Relaxed surfaces of HgBGaS4 (I-4)

Miller indices refer to the conventional cell with roughly a = 5.2 Å, c = 9.6 Å. A slab's termination, or an adsorbate's site, needn't be the most stable one. Unless it was free, the lattice is the bulk crystal's, which may come from another functional.

A (100) slab (4 B, 4 Ga, 4 Hg and 16 S atoms), relaxed in r2SCAN+rVV10:
28
Lattice="5.2478 0 0 0 9.453 0 0 0 25.2595" pbc="T T F"
S 3.558 0.913 6.91
S 1.115 3.679 7.505
Ga 2.702 2.317 8.371
Hg 5.201 0.477 8.56
B 0.319 4.402 8.961
S 1.091 5.935 9.632
S 4.151 3.581 9.726
S 3.676 8.232 10.149
S 1.596 1.208 10.179
B 2.637 9.406 11.236
Ga 5.231 7.081 11.31
Hg 2.651 4.747 11.409
S 3.706 1.232 12.25
S 1.631 8.251 12.41
S 0.993 3.524 12.85
S 4.165 5.959 13.009
Hg 5.221 0.02 13.851
Ga 2.64 2.354 13.949
B 5.234 4.679 14.023
S 4.195 3.506 15.11
S 1.028 5.935 15.081
S 3.721 8.308 15.534
S 1.533 1.209 15.628
B 2.305 9.129 16.298
Hg 2.67 5.204 16.7
Ga 5.17 7.044 16.889
S 1.508 8.406 17.754
S 4.314 5.639 18.349

A (102) slab (6 B, 6 Ga, 6 Hg and 24 S atoms), relaxed in r2SCAN+rVV10 with the first 14 atoms held:
42
Lattice="5.2478 0 0 0 14.125 0 0 0 23.3377" pbc="T T F"
S 4.248 1.531 10.624
S 3.737 12.238 10.582
B 0 3.163 10.774
Ga 0 6.694 10.774
Hg 0 10.226 10.774
S 3.624 8.297 10.891
S 4.135 4.712 11
S 1.113 3.226 12.338
S 1.624 6.643 12.38
Hg 2.624 1.214 12.53
B 2.624 8.276 12.53
Ga 2.624 11.807 12.53
S 1 13.41 12.647
S 1.511 9.825 12.756
S 4.307 8.579 6.699
S 3.458 1.813 6.841
S 4.225 5.567 6.881
S 3.706 12.152 7.337
B 4.918 7.081 7.536
Hg 5.199 0.378 7.561
Ga 5.065 10.411 7.639
Hg 2.733 5.002 8.706
S 1.014 7.219 8.822
Ga 2.702 1.634 8.929
S 1.697 10.467 8.851
B 2.654 12.161 8.96
S 1.024 3.205 9.114
S 1.558 13.716 9.195
S 3.759 8.399 14.13
Hg 5.205 6.318 14.211
S 4.135 11.752 14.225
Ga 0.046 2.608 14.283
B 5.231 13.321 14.323
S 3.705 4.363 14.384
S 4.078 0.769 14.552
B 2.337 4.343 15.56
Ga 2.463 7.889 15.863
S 0.98 13.454 15.914
S 1.518 2.807 15.993
S 1.601 5.854 16.327
Hg 1.611 11.276 16.34
S 1.791 9.183 17.413

A (001) slab (6 B, 6 Ga, 6 Hg and 24 S atoms), relaxed in r2SCAN+rVV10 with the first 16 atoms held:
42
Lattice="7.4215 0 0 0 7.4215 0 0 0 28.3196" pbc="T T F"
Ga 5.566 1.855 11.797
Ga 1.855 5.566 11.797
S 3.631 1.494 12.956
S 0.08 2.217 12.956
S 7.342 5.205 12.956
S 3.791 5.928 12.956
Hg 0 0 14.16
B 3.711 0 14.16
B 0 3.711 14.16
Hg 3.711 3.711 14.16
S 5.205 0.08 15.364
S 5.928 3.631 15.364
S 1.494 3.791 15.364
S 2.217 7.342 15.364
Ga 1.855 1.855 16.523
Ga 5.566 5.566 16.523
S 0.117 1.112 7.941
S 3.594 2.599 7.941
S 3.61 5.383 8.228
S 0.1 5.75 8.228
Hg 3.315 0.42 8.769
Hg 0.396 3.291 8.769
Ga 5.566 5.566 9.193
B 3.514 3.728 9.424
B 0.197 7.405 9.424
S 5.121 3.777 10.578
S 6.011 7.355 10.578
S 1.61 0.108 10.674
S 2.1 3.603 10.674
S 3.602 5.321 17.645
S 0.108 5.812 17.645
S 7.358 1.411 17.743
S 3.774 2.3 17.743
B 3.726 3.907 18.896
B 7.406 7.225 18.896
Ga 5.566 1.855 19.124
Hg 0.419 4.107 19.551
Hg 3.292 7.026 19.551
S 5.381 3.81 20.09
S 5.751 7.322 20.09
S 2.598 3.829 20.38
S 1.113 7.303 20.38

A (100) slab (6 B, 6 Ga, 6 Hg and 24 S atoms), relaxed in r2SCAN+rVV10 with the first 18 atoms held:
42
Lattice="5.2478 0 0 0 9.453 0 0 0 30.5073" pbc="T T F"
S 3.737 1.204 12.318
S 1.624 8.249 12.431
S 1 3.523 12.829
S 4.135 5.93 12.942
Hg 0 0 13.942
Ga 2.624 2.363 13.942
B 0 4.727 13.942
S 1.113 5.93 14.942
S 4.248 3.523 15.055
S 3.624 8.249 15.453
S 1.511 1.204 15.566
B 2.624 0 16.566
Hg 2.624 4.727 16.566
Ga 0 7.09 16.566
S 3.737 1.204 17.566
S 1.624 8.249 17.678
S 1 3.523 18.077
S 4.135 5.93 18.19
S 3.589 0.885 6.924
S 1.149 3.669 7.504
Ga 2.717 2.285 8.377
Hg 5.227 0.471 8.59
B 0.33 4.388 8.948
S 1.077 5.946 9.603
S 4.18 3.545 9.725
S 1.618 1.219 10.208
S 3.675 8.249 10.162
Hg 2.629 4.748 11.323
Ga 5.239 7.103 11.304
B 2.649 9.411 11.276
Hg 5.242 0.022 19.184
Ga 2.633 2.377 19.203
B 5.223 4.685 19.231
S 4.197 3.522 20.345
S 1.006 5.946 20.299
S 3.692 8.271 20.782
S 1.547 1.22 20.904
B 2.294 9.115 21.56
Hg 2.645 5.197 21.917
Ga 5.155 7.012 22.13
S 1.475 8.395 23.003
S 4.283 5.611 23.583
